Relaxed structures from a DFT study of AlHF adsorbed on Ru(0001)

They can include metastable forms and reference structures, such as a clean host or a free molecule. Learned potentials proposed many of the starting structures, and made any amorphous part.

A slab (AlFHRu64), relaxed in rev-vdW-DF2 with the first 32 atoms held:
67
Lattice="10.8425 0 0 -5.4212 9.3898 0 0 0 22.5" pbc="T T F"
Ru 0 1.565 6
Ru 2.711 1.565 6
Ru 5.421 1.565 6
Ru 8.132 1.565 6
Ru -1.355 3.912 6
Ru 1.355 3.912 6
Ru 4.066 3.912 6
Ru 6.777 3.912 6
Ru -2.711 6.26 6
Ru 0 6.26 6
Ru 2.711 6.26 6
Ru 5.421 6.26 6
Ru -4.066 8.607 6
Ru -1.355 8.607 6
Ru 1.355 8.607 6
Ru 4.066 8.607 6
Ru 1.355 0.783 8.138
Ru 4.066 0.783 8.138
Ru 6.777 0.783 8.138
Ru 9.487 0.783 8.138
Ru 0 3.13 8.138
Ru 2.711 3.13 8.138
Ru 5.421 3.13 8.138
Ru 8.132 3.13 8.138
Ru -1.355 5.477 8.138
Ru 1.355 5.477 8.138
Ru 4.066 5.477 8.138
Ru 6.777 5.477 8.138
Ru -2.711 7.825 8.138
Ru 0 7.825 8.138
Ru 2.711 7.825 8.138
Ru 5.421 7.825 8.138
Ru 5.427 1.55 10.264
Ru 0.007 1.561 10.272
Ru 2.719 1.567 10.255
Ru 8.137 1.57 10.257
Ru -1.346 3.91 10.279
Ru 1.357 3.91 10.281
Ru 4.062 3.914 10.259
Ru 6.792 3.912 10.26
Ru -2.707 6.255 10.276
Ru 0.007 6.251 10.276
Ru 2.721 6.254 10.278
Ru 5.427 6.254 10.267
Ru -4.06 8.607 10.268
Ru -1.345 8.601 10.259
Ru 1.356 8.601 10.258
Ru 4.072 8.606 10.268
Ru 1.37 0.786 12.334
Ru 6.828 0.753 12.35
Ru 9.479 0.783 12.333
Ru 0.002 3.122 12.334
Ru 2.695 3.122 12.333
Ru 8.155 3.125 12.334
Ru -1.356 5.477 12.335
Ru 1.363 5.478 12.334
Ru 4.054 5.495 12.331
Ru 6.796 5.497 12.331
Ru -2.706 7.834 12.328
Ru 0.003 7.821 12.336
Ru 2.709 7.836 12.329
Ru 5.422 7.823 12.328
Ru 4.021 0.753 12.354
Ru 5.423 3.195 12.391
H 5.411 3.563 14.028
Al 5.433 1.627 14.315
F 5.435 1.54 15.971

A slab (AlFHRu64), relaxed in rev-vdW-DF2 with the first 32 atoms held:
67
Lattice="10.8425 0 0 -5.4212 9.3898 0 0 0 22.5" pbc="T T F"
Ru 0 1.565 6
Ru 2.711 1.565 6
Ru 5.421 1.565 6
Ru 8.132 1.565 6
Ru -1.355 3.912 6
Ru 1.355 3.912 6
Ru 4.066 3.912 6
Ru 6.777 3.912 6
Ru -2.711 6.26 6
Ru 0 6.26 6
Ru 2.711 6.26 6
Ru 5.421 6.26 6
Ru -4.066 8.607 6
Ru -1.355 8.607 6
Ru 1.355 8.607 6
Ru 4.066 8.607 6
Ru 1.355 0.783 8.138
Ru 4.066 0.783 8.138
Ru 6.777 0.783 8.138
Ru 9.487 0.783 8.138
Ru 0 3.13 8.138
Ru 2.711 3.13 8.138
Ru 5.421 3.13 8.138
Ru 8.132 3.13 8.138
Ru -1.355 5.477 8.138
Ru 1.355 5.477 8.138
Ru 4.066 5.477 8.138
Ru 6.777 5.477 8.138
Ru -2.711 7.825 8.138
Ru 0 7.825 8.138
Ru 2.711 7.825 8.138
Ru 5.421 7.825 8.138
Ru 0.007 1.563 10.281
Ru 2.717 1.562 10.269
Ru 5.428 1.56 10.268
Ru 8.138 1.561 10.279
Ru -1.348 3.899 10.255
Ru 1.36 3.907 10.267
Ru 4.072 3.907 10.27
Ru 6.785 3.909 10.267
Ru -2.715 6.261 10.258
Ru 0.013 6.261 10.258
Ru 2.715 6.254 10.277
Ru 5.43 6.254 10.278
Ru -4.067 8.604 10.25
Ru -1.348 8.599 10.26
Ru 1.367 8.605 10.251
Ru 4.074 8.604 10.274
Ru 1.367 0.779 12.329
Ru 4.067 0.77 12.336
Ru 6.773 0.779 12.329
Ru 9.491 0.782 12.334
Ru 0.015 3.108 12.331
Ru 2.708 3.129 12.331
Ru 5.428 3.13 12.331
Ru 8.122 3.104 12.331
Ru 1.38 5.477 12.335
Ru 4.066 5.47 12.332
Ru 6.758 5.476 12.336
Ru 2.711 7.817 12.332
Ru 5.426 7.817 12.333
Ru -2.727 7.852 12.346
Ru 0.027 7.851 12.348
Ru -1.352 5.422 12.389
H -1.339 5.054 14.031
Al -1.353 6.969 14.337
F -1.349 7.051 15.992
